Relaxed crystal structures

Tl2Sn2TaO5 (Cmmm), relaxed in r2SCAN:
{"group": "Cmmm", "cell": {"a": 9.085, "b": 11.819, "c": 3.915}, "sites": [["Tl", "4g", 0.1965, 0, 0], ["Sn", "4j", 0, 0.2428, 0.5], ["Ta", "2c", 0.5, 0, 0.5], ["O", "2b", 0.5, 0, 0], ["O", "8q", 0.1504, 0.3767, 0.5]]}

Tl2Sn2TaO5 (P1), relaxed in r2SCAN:
{"group": "P1", "cell": {"a": 7.625, "b": 7.501, "c": 12.108, "alpha": 97.73, "beta": 89.49, "gamma": 120.5}, "sites": [["Ta", "1a", 0.5, 0, 0], ["Ta", "1a", 0.0013, 0.5063, 0.0004], ["Ta", "1a", 0.5056, 0.5056, 0.0032], ["O", "1a", 0.2173, 0.7885, 0.9832], ["O", "1a", 0.2014, 0.4178, 0.9554], ["O", "1a", 0.5762, 0.7877, 0.99], ["O", "1a", 0.8057, 0.2318, 0.0518], ["O", "1a", 0.7848, 0.5807, 0.0203], ["O", "1a", 0.4207, 0.22, 0.0478], ["O", "1a", 0.4236, 0.5373, 0.1564], ["O", "1a", 0.5034, 1.0049, 0.1763], ["O", "1a", 0.0861, 0.605, 0.1715], ["O", "1a", 0.4822, 0.4029, 0.8435], ["O", "1a", 0.5376, 0.0547, 0.8539], ["O", "1a", 0.9119, 0.4243, 0.845], ["Tl", "1a", -0.0065, -0.024, -0.0396], ["Sn", "1a", 0.3734, 0.7437, 0.2616], ["Sn", "1a", 0.6393, 0.2836, 0.7492], ["Sn", "1a", 0.3555, 0.2399, 0.2227], ["Sn", "1a", 0.8281, 0.2576, 0.2332], ["Sn", "1a", 0.951, 0.7713, 0.2724], ["O", "1a", 0.0505, -0.0122, 0.164], ["O", "1a", 0.7117, 0.4566, 0.2538], ["Sn", "1a", 0.2148, 0.4191, 0.7685], ["Tl", "1a", 0.7045, 0.8357, 0.7005], ["Tl", "1a", 0.1305, 0.8261, 0.6406], ["O", "1a", 0.0631, 0.1172, 0.6976], ["Tl", "1a", 0.5475, 0.0351, 0.5028], ["Tl", "1a", 1.0338, 0.1574, 0.4859], ["Tl", "1a", 0.5517, 0.4717, 0.4669]]}

Tl2Sn2TaO5 (P4mm), relaxed in r2SCAN:
{"group": "P4mm", "cell": {"a": 3.813, "c": 100.597}, "sites": [["Ta", "1b", 0.5, 0.5, 0], ["Ta", "1b", 0.5, 0.5, 0.0549], ["Ta", "1b", 0.5, 0.5, 0.1099], ["Ta", "1b", 0.5, 0.5, 0.1649], ["Ta", "1b", 0.5, 0.5, 0.2199], ["Ta", "1b", 0.5, 0.5, 0.2748], ["Ta", "1b", 0.5, 0.5, 0.3298], ["Ta", "1b", 0.5, 0.5, 0.3848], ["O", "2c", 0.5, 0, 0.9951], ["O", "2c", 0.5, 0, 0.05], ["O", "2c", 0.5, 0, 0.105], ["O", "2c", 0.5, 0, 0.1599], ["O", "2c", 0.5, 0, 0.2149], ["O", "2c", 0.5, 0, 0.2699], ["O", "2c", 0.5, 0, 0.3249], ["O", "2c", 0.5, 0, 0.3798], ["O", "1b", 0.5, 0.5, 0.0178], ["O", "1b", 0.5, 0.5, 0.0728], ["O", "1b", 0.5, 0.5, 0.1277], ["O", "1b", 0.5, 0.5, 0.1827], ["O", "1b", 0.5, 0.5, 0.2377], ["O", "1b", 0.5, 0.5, 0.2927], ["O", "1b", 0.5, 0.5, 0.3476], ["O", "1b", 0.5, 0.5, 0.4026], ["Tl", "1a", 0, 0, 0.0282], ["Tl", "1a", 0, 0, 0.0831], ["Tl", "1a", 0, 0, 0.1381], ["Tl", "1a", 0, 0, 0.1931], ["Tl", "1a", 0, 0, 0.2481], ["Tl", "1a", 0, 0, 0.3031], ["Tl", "1a", 0, 0, 0.358], ["Tl", "1a", 0, 0, 0.4151], ["O", "2c", 0.5, 0, 0.4518], ["O", "2c", 0.5, 0, 0.4996], ["O", "2c", 0.5, 0, 0.5484], ["O", "2c", 0.5, 0, 0.5973], ["O", "2c", 0.5, 0, 0.6463], ["O", "2c", 0.5, 0, 0.6952], ["O", "2c", 0.5, 0, 0.7442], ["O", "2c", 0.5, 0, 0.7931], ["Sn", "1b", 0.5, 0.5, 0.4407], ["Sn", "1b", 0.5, 0.5, 0.4883], ["Sn", "1b", 0.5, 0.5, 0.5371], ["Sn", "1b", 0.5, 0.5, 0.586], ["Sn", "1b", 0.5, 0.5, 0.6349], ["Sn", "1b", 0.5, 0.5, 0.6838], ["Sn", "1b", 0.5, 0.5, 0.7328], ["Sn", "1b", 0.5, 0.5, 0.7816], ["Sn", "1a", 0, 0, 0.4637], ["Sn", "1a", 0, 0, 0.5111], ["Sn", "1a", 0, 0, 0.5599], ["Sn", "1a", 0, 0, 0.6087], ["Sn", "1a", 0, 0, 0.6577], ["Sn", "1a", 0, 0, 0.7066], ["Sn", "1a", 0, 0, 0.7555], ["Sn", "1a", 0, 0, 0.8045], ["Tl", "1b", 0.5, 0.5, 0.8315], ["Tl", "1a", 0, 0, 0.8512], ["Tl", "1b", 0.5, 0.5, 0.8709], ["Tl", "1a", 0, 0, 0.8911], ["Tl", "1b", 0.5, 0.5, 0.9116], ["Tl", "1a", 0, 0, 0.9317], ["Tl", "1b", 0.5, 0.5, 0.951], ["Tl", "1a", 0, 0, 0.9726]]}

Tl2Sn2TaO5 (P21/c), relaxed in r2SCAN:
{"group": "P2_1/c", "cell": {"a": 51.303, "b": 4.891, "c": 5.595, "beta": 91.94}, "sites": [["Sn", "2a", 0, 0, 0], ["O", "4e", 0.0152, 0.8152, 0.7053], ["O", "4e", 0.0363, 0.1837, 0.9916], ["Sn", "4e", 0.0515, -0.003, 0.6969], ["O", "4e", 0.0669, 0.8253, 0.3981], ["O", "4e", 0.0874, 0.1967, 0.6881], ["Ta", "4e", 0.1041, 0.003, 0.3788], ["O", "4e", 0.1129, 0.786, 0.1215], ["O", "4e", 0.1363, 0.1727, 0.4573], ["Sn", "4e", 0.1611, 0.4756, 0.3019], ["O", "4e", 0.1856, 0.1705, 0.1472], ["O", "4e", 0.21, 0.7876, 0.4822], ["Ta", "4e", 0.2182, 0.0045, 0.2202], ["O", "4e", 0.2345, 0.1982, 0.9158], ["O", "4e", 0.2563, 0.8441, 0.2067], ["Sn", "4e", 0.2711, -0.0052, 0.8878], ["Tl", "4e", 0.3273, -0.0015, 0.4527], ["Tl", "4e", 0.3692, 1.0032, 0.981], ["Tl", "4e", 0.4124, -0.0013, 0.4811], ["Tl", "4e", 0.4588, 1.0002, 0.9879], ["Sn", "2d", 0.5, 0, 0.5]]}

Tl2Sn2TaO5 (P2/c), relaxed in r2SCAN:
{"group": "P2/c", "cell": {"a": 50.558, "b": 4.864, "c": 5.632, "beta": 92.28}, "sites": [["Sn", "2e", 0, 0.7263, 0.25], ["O", "4g", 0.0251, 0.4231, 0.0946], ["O", "4g", 0.0489, 0.0348, 0.4283], ["Ta", "4g", 0.0579, 0.2529, 0.1732], ["O", "4g", 0.0748, 0.4477, 0.8658], ["O", "4g", 0.0956, 0.0738, 0.1552], ["Sn", "4g", 0.1113, 0.246, 0.8591], ["O", "4g", 0.1266, 0.4357, 0.567], ["O", "4g", 0.1481, 0.0637, 0.8515], ["Sn", "4g", 0.1635, 0.2544, 0.5595], ["O", "4g", 0.1794, 0.4319, 0.2676], ["O", "4g", 0.1998, 0.0513, 0.55], ["Ta", "4g", 0.217, 0.2437, 0.2444], ["O", "4g", 0.2272, 0.4674, -0.0073], ["O", "4g", 0.2493, 0.0831, 0.3214], ["Tl", "4g", 0.273, 0.7148, 0.1656], ["Tl", "4g", 0.3297, 0.7765, 0.6755], ["Tl", "4g", 0.372, 0.724, 0.1903], ["Tl", "4g", 0.4151, 0.7883, 0.7127], ["Sn", "4g", 0.4603, 0.6558, 0.2335], ["Sn", "2f", 0.5, 0.1574, 0.25]]}

Tl2Sn2TaO5 (P21/c), relaxed in r2SCAN:
{"group": "P2_1/c", "cell": {"a": 51.451, "b": 4.933, "c": 5.613, "beta": 91.07}, "sites": [["Sn", "4e", 0.0302, 0.0007, 0.2607], ["O", "4e", 0.045, 0.8292, 0.9469], ["O", "4e", 0.0667, 0.1877, 0.2274], ["Sn", "4e", 0.0818, 0.9989, 0.9346], ["O", "4e", 0.0966, 0.8258, 0.6324], ["O", "4e", 0.1175, 0.1973, 0.9186], ["Ta", "4e", 0.1337, 0.0017, 0.6057], ["O", "4e", 0.1425, 0.7855, 0.3485], ["O", "4e", 0.1659, 0.1696, 0.6795], ["Sn", "4e", 0.1904, 0.4727, 0.5226], ["O", "4e", 0.2148, 0.169, 0.366], ["O", "4e", 0.2391, 0.7856, 0.6956], ["Ta", "4e", 0.2472, 0.0036, 0.4353], ["O", "4e", 0.2633, 0.1998, 0.1279], ["O", "4e", 0.285, 0.8443, 0.4135], ["Sn", "4e", 0.2996, 0.9937, 0.0926], ["Tl", "4e", 0.3538, -0.0021, 0.6914], ["Tl", "4e", 0.3952, 1.0071, 0.2206], ["Tl", "4e", 0.4363, -0.0061, 0.7212], ["Tl", "4e", 0.4785, 1.0046, 0.2349]]}

Tl2Sn2TaO5 (Pc), relaxed in r2SCAN:
{"group": "Pc", "cell": {"a": 51.539, "b": 4.917, "c": 5.613, "beta": 90.98}, "sites": [["Sn", "2a", 0.0302, 0.2514, 0.261], ["O", "2a", 0.0449, 0.0789, 0.9474], ["O", "2a", 0.0666, 0.4378, 0.2275], ["Sn", "2a", 0.0817, 0.2485, 0.9346], ["O", "2a", 0.0966, 0.0755, 0.6325], ["O", "2a", 0.1174, 0.4474, 0.9182], ["Ta", "2a", 0.1337, 0.2521, 0.6059], ["O", "2a", 0.1424, 0.0354, 0.3482], ["O", "2a", 0.1658, 0.4207, 0.6785], ["Sn", "2a", 0.1903, 0.7241, 0.5207], ["O", "2a", 0.2145, 0.4163, 0.3651], ["O", "2a", 0.2384, 0.0382, 0.6924], ["Ta", "2a", 0.247, 0.254, 0.432], ["O", "2a", 0.2629, 0.4403, 0.117], ["O", "2a", 0.2839, 0.0597, 0.4096], ["Ta", "2a", 0.3, 0.246, 0.095], ["O", "2a", 0.3085, 0.4619, 0.8344], ["O", "2a", 0.3324, 0.0833, 0.1613], ["Sn", "2a", 0.3567, 0.7763, 0.0069], ["O", "2a", 0.381, 0.0798, 0.8474], ["O", "2a", 0.4052, 0.4645, 0.1767], ["Ta", "2a", 0.4134, 0.2461, 0.9163], ["O", "2a", 0.4296, 0.0501, 0.609], ["O", "2a", 0.4511, 0.4064, 0.8942], ["Sn", "2a", 0.4658, 0.2561, 0.5739], ["Tl", "2a", 0.5199, 0.2524, 0.1734], ["Tl", "2a", 0.5613, 0.2427, 0.7023], ["Tl", "2a", 0.6025, 0.2561, 0.2019], ["Tl", "2a", 0.6447, 0.2456, 0.7165], ["Tl", "2a", 0.6877, 0.2545, 0.2475], ["Tl", "2a", 0.7299, 0.2438, 0.7604], ["Tl", "2a", 0.7711, 0.2573, 0.2605], ["Tl", "2a", 0.8125, 0.2475, 0.7898], ["Sn", "2a", 0.8668, 0.2498, 0.3934], ["O", "2a", 0.8818, 0.0773, 0.0817], ["O", "2a", 0.9032, 0.4406, 0.3595], ["Sn", "2a", 0.9184, 0.2504, 0.0674], ["O", "2a", 0.9335, 0.0589, 0.7756], ["O", "2a", 0.9551, 0.4242, 0.0511], ["Sn", "2a", 0.97, 0.2484, 0.7399]]}

Tl2Sn2TaO5 (P21/c), relaxed in r2SCAN:
{"group": "P2_1/c", "cell": {"a": 54.511, "b": 5.082, "c": 5.615, "beta": 91.76}, "sites": [["Tl", "4e", 0.0179, 0.0307, 0.2571], ["Tl", "4e", 0.0547, 0.5222, 0.2685], ["Tl", "4e", 0.1057, 0.0295, 0.2849], ["Tl", "4e", 0.3721, 0.5267, 0.2748], ["Sn", "4e", 0.2046, 0.0095, 0.3838], ["Sn", "4e", 0.2678, 0.0097, 0.9074], ["Sn", "4e", 0.3167, 0.5084, 0.773], ["Sn", "4e", 0.4712, 0.5083, 0.2411], ["Ta", "4e", 0.156, 0.5053, 0.2322], ["Ta", "4e", 0.4227, 0.0052, 0.3638], ["O", "4e", 0.1253, 0.6415, 0.1569], ["O", "4e", 0.148, 0.2113, 0.9904], ["O", "4e", 0.1706, 0.699, 0.9216], ["O", "4e", 0.1914, 0.1555, 0.7058], ["O", "4e", 0.2817, 0.1674, 0.2306], ["O", "4e", 0.3029, 0.6691, 0.4505], ["O", "4e", 0.392, 0.1436, 0.4191], ["O", "4e", 0.4146, 0.7136, 0.6025], ["O", "4e", 0.4372, 0.2009, 0.6812], ["O", "4e", 0.4581, 0.6581, 0.9125]]}
